Relaxed structures: C2/m In2Si2O7(110) on P-3m1 HfSe2(0001)

3 cells of In2Si2O7(110) on 6 of HfSe2(0001), with [1-1-2] along [11-20]; the film is strained by +0.4% and −4.1% in the plane and +2.0% along its normal. The learned potential PET-MAD placed the film on the substrate, for up to three pairs of terminations. DFT then relaxed up to 6 Å on each side of the interface, with the rest of the substrate held and the rest of the film rigid, and the same atoms of each slab alone.

The strained slab of C2/m In2Si2O7(110) alone (24 In, 84 O and 24 Si atoms), relaxed in r2SCAN+rVV10:
132
Lattice="-7.5095 0 0 1.8774 -9.7552 0 0 0 33.6" pbc="T T F"
O 0.398 -9.463 6.682
O -2.731 -6.212 6.682
O -5.86 -2.96 6.682
O -3.259 -8.926 6.915
O -6.388 -5.674 6.915
O -2.008 -2.422 6.915
In 0.469 -7.546 7.392
In -2.66 -4.294 7.392
In -5.789 -1.043 7.392
Si -2.853 -7.526 7.641
Si -5.982 -4.274 7.641
Si -1.602 -1.022 7.641
O -1.394 -7.592 8.429
O -4.523 -4.34 8.429
O -0.143 -1.088 8.429
O -3.935 -7.25 8.827
O 0.446 -3.998 8.827
O -2.683 -0.746 8.827
O 1.083 -7.82 9.369
O -2.046 -4.568 9.369
O -5.175 -1.317 9.369
Si -4.961 -7.567 10.03
Si -0.58 -4.315 10.03
Si -3.709 -1.063 10.03
In -0.803 -7.688 10.5
In -3.932 -4.436 10.5
In -7.061 -1.184 10.5
O -4.568 -8.905 10.846
O -0.187 -5.654 10.846
O -3.316 -2.402 10.846
O -1.731 -9.52 11.004
O -4.86 -6.268 11.004
O -0.479 -3.016 11.004
O 0.63 -7.839 12.101
O -2.281 -7.231 12.1
O -2.499 -4.587 12.101
O -5.41 -3.979 12.1
O -5.628 -1.335 12.101
O -1.029 -0.728 12.1
In -3.237 -9.062 12.543
In -6.366 -5.81 12.543
In -1.986 -2.558 12.543
Si 0.962 -9.134 13
Si -2.167 -5.882 13
Si -5.296 -2.631 13
O -5.108 -8.986 13.741
O -0.728 -5.734 13.741
O -3.856 -2.483 13.741
O -0.148 -9.213 14.16
O -3.277 -5.961 14.16
O -6.406 -2.71 14.16
O -2.7 -9.44 14.571
O -5.829 -6.188 14.571
O -1.448 -2.937 14.571
Si -1.262 -9.293 15.314
Si -4.391 -6.041 15.314
Si -0.01 -2.79 15.314
In -4.572 -9.365 15.77
In -0.192 -6.113 15.77
In -3.321 -2.861 15.77
O -1.147 -7.945 16.214
O -4.061 -7.337 16.215
O -4.276 -4.693 16.214
O 0.32 -4.085 16.215
O 0.104 -1.441 16.214
O -2.809 -0.833 16.215
O -3.157 -9.537 17.385
O 1.442 -8.93 17.384
O -6.286 -6.286 17.385
O -1.687 -5.678 17.384
O -1.906 -3.034 17.385
O -4.816 -2.426 17.384
In -2.644 -7.509 17.827
In -5.773 -4.257 17.827
In -1.392 -1.006 17.827
Si -5.954 -7.581 18.284
Si -1.573 -4.33 18.284
Si -4.702 -1.078 18.284
O -4.514 -7.433 19.025
O -0.134 -4.181 19.025
O -3.263 -0.93 19.025
O 0.446 -7.66 19.444
O -2.683 -4.409 19.444
O -5.812 -1.157 19.444
O -2.106 -7.887 19.855
O -5.235 -4.636 19.855
O -0.855 -1.384 19.855
Si -0.668 -7.74 20.598
Si -3.797 -4.489 20.598
Si -6.926 -1.237 20.598
In -3.978 -7.812 21.054
In 0.402 -4.56 21.054
In -2.727 -1.309 21.054
O -4.934 -9.643 21.498
O -0.338 -9.036 21.499
O -0.553 -6.392 21.498
O -3.467 -5.784 21.499
O -3.682 -3.14 21.498
O -6.596 -2.532 21.499
O -5.481 -7.356 22.602
O -1.101 -4.104 22.602
O -4.23 -0.853 22.602
O -2.649 -7.971 22.756
O -5.778 -4.719 22.756
O -1.398 -1.468 22.756
In 1.102 -9.189 23.098
In -2.027 -5.937 23.098
In -5.156 -2.685 23.098
Si -2.25 -9.307 23.57
Si -5.379 -6.056 23.57
Si -0.998 -2.804 23.57
O -0.784 -9.049 24.224
O -3.913 -5.798 24.224
O 0.468 -2.546 24.224
O -3.266 -9.615 24.785
O 1.114 -6.363 24.785
O -2.015 -3.111 24.785
O 1.695 -9.282 25.174
O -1.434 -6.03 25.174
O -4.563 -2.778 25.174
Si -4.359 -9.347 25.965
Si 0.021 -6.096 25.965
Si -3.108 -2.844 25.965
In -0.173 -9.331 26.203
In -3.303 -6.08 26.203
In -6.431 -2.828 26.203
O -3.961 -7.948 26.697
O 0.419 -4.696 26.697
O -2.71 -1.444 26.697
O -0.102 -7.412 26.923
O -3.231 -4.16 26.923
O -6.36 -0.908 26.923
